Relaxed structures: R3m GeTe(11-20) on Fd-3m Ca2Nb2O7(110)

3 cells of GeTe(11-20) on 1 of Ca2Nb2O7(110), with [1-102] along [1-10]; the film is strained by +1.8% and −3.1% in the plane and +0.6% along its normal. The learned potential PET-MAD placed the film on the substrate, for up to three pairs of terminations. DFT then relaxed up to 6 Å on each side of the interface, with the rest of the substrate held and the rest of the film rigid, and the same atoms of each slab alone.

The interface (20 Ca, 33 Ge, 20 Nb, 70 O and 33 Te atoms), relaxed in r2SCAN+rVV10:
176
Lattice="7.3645 0 0 0 10.415 0 0 0 56" pbc="T T F"
O 1.492 2.868 6.724
O 5.863 2.868 6.732
Nb 7.36 3.786 7.224
Ca 3.673 4.006 7.28
O 1.39 5.416 7.494
O 5.986 5.421 7.493
O 3.684 6.147 8.681
Ca 1.875 1.319 8.933
Ca 5.483 1.318 8.935
O 3.678 2.783 9.002
O 0.001 3.284 9.034
Nb 1.745 6.417 9.048
Nb 5.614 6.416 9.05
O 0 7.291 8.956
O 3.681 10.117 8.992
O 7.363 0.307 9.202
O 2.253 7.931 10.205
O 5.115 7.932 10.207
O 1.471 5.232 10.441
O 5.891 5.231 10.442
Nb 3.682 9.238 10.586
Ca 0.001 9.172 10.743
Nb 0 3.808 10.924
Ca 3.682 3.805 10.966
O 1.462 2.675 11.237
O 5.9 2.676 11.234
O 2.259 0.065 11.261
O 5.102 0.066 11.264
O 0 0.596 12.668
Nb 1.841 1.302 12.668
Nb 5.523 1.302 12.668
O 3.682 2.008 12.668
O 0 4.612 12.668
O 3.682 5.207 12.668
Ca 1.841 6.509 12.668
Ca 5.523 6.509 12.668
O 0 7.811 12.668
O 3.682 8.407 12.668
O 2.262 0 14.088
O 5.102 0 14.088
O 1.42 2.604 14.088
O 5.945 2.604 14.088
Nb 0 3.906 14.51
Ca 3.682 3.906 14.51
Ca 0 9.113 14.51
Nb 3.682 9.113 14.51
O 1.42 5.207 14.931
O 5.945 5.207 14.931
O 2.262 7.811 14.931
O 5.102 7.811 14.931
O 0 0 16.351
Ca 1.841 1.302 16.351
Ca 5.523 1.302 16.351
O 3.682 2.604 16.351
O 0 3.2 16.351
O 3.682 5.803 16.351
Nb 1.841 6.509 16.351
Nb 5.523 6.509 16.351
O 0 7.215 16.351
O 3.682 9.819 16.351
O 1.42 5.207 17.77
O 5.945 5.207 17.77
O 2.262 7.811 17.77
O 5.102 7.811 17.77
Nb 0 3.906 18.192
Ca 3.682 3.906 18.192
Ca 0 9.113 18.192
Nb 3.682 9.113 18.192
O 2.262 0 18.613
O 5.102 0 18.613
O 1.42 2.604 18.613
O 5.945 2.604 18.613
O 7.353 0.64 20.019
Nb 1.81 1.229 20.014
Nb 5.449 1.267 19.987
O 3.675 2.062 20.009
O 3.681 5.269 19.998
Ca 1.89 6.643 19.978
Ca 5.475 6.654 20.015
O 3.689 8.483 20.024
O 0.011 4.65 20.056
O 0.009 7.867 20.058
O 2.288 0.057 21.423
O 5.922 2.66 21.433
O 5.113 0.084 21.453
O 1.448 2.656 21.475
Ca 3.679 3.843 21.7
Nb 7.358 3.802 21.792
Ca 0.02 9.182 21.981
O 5.864 5.271 22.221
Nb 3.712 9.24 22.151
O 1.514 5.237 22.285
O 2.244 7.942 22.429
O 5.145 7.957 22.413
O 0.046 0.344 23.466
Ca 5.531 1.35 23.59
Nb 5.622 6.424 23.631
Nb 1.769 6.465 23.619
O 3.78 2.866 23.706
O 7.242 3.371 23.709
O 3.704 10.118 23.728
Ca 1.911 1.375 23.784
O 0.013 7.289 23.76
O 3.69 6.279 24.029
O 5.954 5.317 25.08
O 1.465 5.398 25.189
Ca 3.745 4.176 25.417
Nb 0.177 3.877 25.545
O 1.541 2.737 25.723
O 6.131 3.009 26.485
Te 0.449 0.188 27.992
Ge 5.66 1.904 27.981
Te 5.266 7.09 28.09
Ge 0.702 5.108 28.392
Ge 3.075 8.643 28.354
Te 2.94 3.633 28.45
Ge 6.671 8.884 29.889
Ge 1.747 1.66 30.066
Te 6.538 3.6 30.101
Ge 4.331 5.418 30.134
Te 1.571 7.045 30.137
Te 4.022 0.008 30.233
Te 0.365 0.157 32.334
Te 2.848 3.644 32.383
Te 5.338 7.159 32.4
Ge 3.174 8.832 32.394
Ge 5.601 1.84 32.458
Ge 0.708 5.311 32.478
Te 4.06 0.165 34.423
Ge 1.887 2.01 34.421
Te 6.514 3.636 34.423
Ge 4.342 5.482 34.421
Te 1.605 7.108 34.423
Ge 6.797 8.953 34.421
Te 0.377 0.165 36.525
Ge 5.569 2.01 36.522
Te 2.832 3.636 36.525
Ge 0.66 5.482 36.522
Te 5.287 7.108 36.525
Ge 3.114 8.953 36.522
Te 4.06 0.165 38.626
Ge 1.887 2.01 38.624
Te 6.514 3.636 38.626
Ge 4.342 5.482 38.624
Te 1.605 7.108 38.626
Ge 6.797 8.953 38.624
Te 0.377 0.165 40.728
Ge 5.569 2.01 40.725
Te 2.832 3.636 40.728
Ge 0.66 5.482 40.725
Te 5.287 7.108 40.728
Ge 3.114 8.953 40.725
Te 4.06 0.165 42.83
Ge 1.887 2.01 42.827
Te 6.514 3.636 42.83
Ge 4.342 5.482 42.827
Te 1.605 7.108 42.83
Ge 6.797 8.953 42.827
Ge 5.601 1.851 44.801
Ge 0.691 5.323 44.801
Ge 3.146 8.794 44.801
Te 0.38 0.181 44.882
Te 2.835 3.653 44.882
Te 5.29 7.125 44.882
Te 4.025 0.132 47.101
Te 6.48 3.604 47.101
Te 1.57 7.075 47.101
Ge 1.744 1.865 47.302
Ge 4.199 5.336 47.302
Ge 6.654 8.808 47.302
Ge 5.491 1.735 48.924
Ge 0.581 5.207 48.924
Ge 3.036 8.678 48.924
Te 0.341 0.166 49.182
Te 2.796 3.638 49.182
Te 5.25 7.109 49.182

The strained slab of R3m GeTe(11-20) alone (33 Ge and 33 Te atoms), relaxed in r2SCAN+rVV10:
66
Lattice="7.3645 0 0 0 10.415 0 0 0 34.56" pbc="T T F"
Te 0.358 0.193 6.784
Te 2.812 3.664 6.785
Te 5.266 7.137 6.786
Ge 5.532 1.73 7.019
Ge 0.622 5.202 7.021
Ge 3.076 8.675 7.02
Ge 1.756 1.879 8.652
Ge 4.211 5.351 8.652
Ge 6.666 8.824 8.652
Te 4.04 0.15 8.846
Te 6.494 3.62 8.846
Te 1.585 7.093 8.846
Te 0.399 0.21 11.007
Te 2.854 3.682 11.007
Te 5.309 7.153 11.007
Ge 5.631 1.877 11.12
Ge 0.722 5.349 11.12
Ge 3.176 8.821 11.12
Te 4.082 0.199 13.08
Ge 1.91 2.044 13.078
Te 6.537 3.67 13.08
Ge 4.365 5.516 13.078
Te 1.628 7.142 13.08
Ge 6.819 8.987 13.078
Te 0.4 0.199 15.182
Ge 5.592 2.044 15.179
Te 2.855 3.67 15.182
Ge 0.682 5.516 15.179
Te 5.31 7.142 15.182
Ge 3.137 8.987 15.179
Te 4.082 0.199 17.283
Ge 1.91 2.044 17.281
Te 6.537 3.67 17.283
Ge 4.365 5.516 17.281
Te 1.628 7.142 17.283
Ge 6.819 8.987 17.281
Te 0.4 0.199 19.385
Ge 5.592 2.044 19.382
Te 2.855 3.67 19.385
Ge 0.682 5.516 19.382
Te 5.31 7.142 19.385
Ge 3.137 8.987 19.382
Te 4.082 0.199 21.486
Ge 1.91 2.044 21.484
Te 6.537 3.67 21.486
Ge 4.365 5.516 21.484
Te 1.628 7.142 21.486
Ge 6.819 8.987 21.484
Te 0.403 0.215 23.539
Ge 5.624 1.885 23.458
Te 2.858 3.687 23.539
Ge 0.714 5.357 23.458
Te 5.313 7.159 23.539
Ge 3.169 8.828 23.458
Te 4.047 0.166 25.758
Te 6.502 3.638 25.758
Te 1.593 7.109 25.758
Ge 1.767 1.899 25.959
Ge 4.222 5.37 25.959
Ge 6.677 8.842 25.959
Ge 5.514 1.769 27.581
Ge 0.604 5.24 27.581
Ge 3.059 8.712 27.581
Te 0.364 0.2 27.839
Te 2.818 3.672 27.839
Te 5.273 7.144 27.839
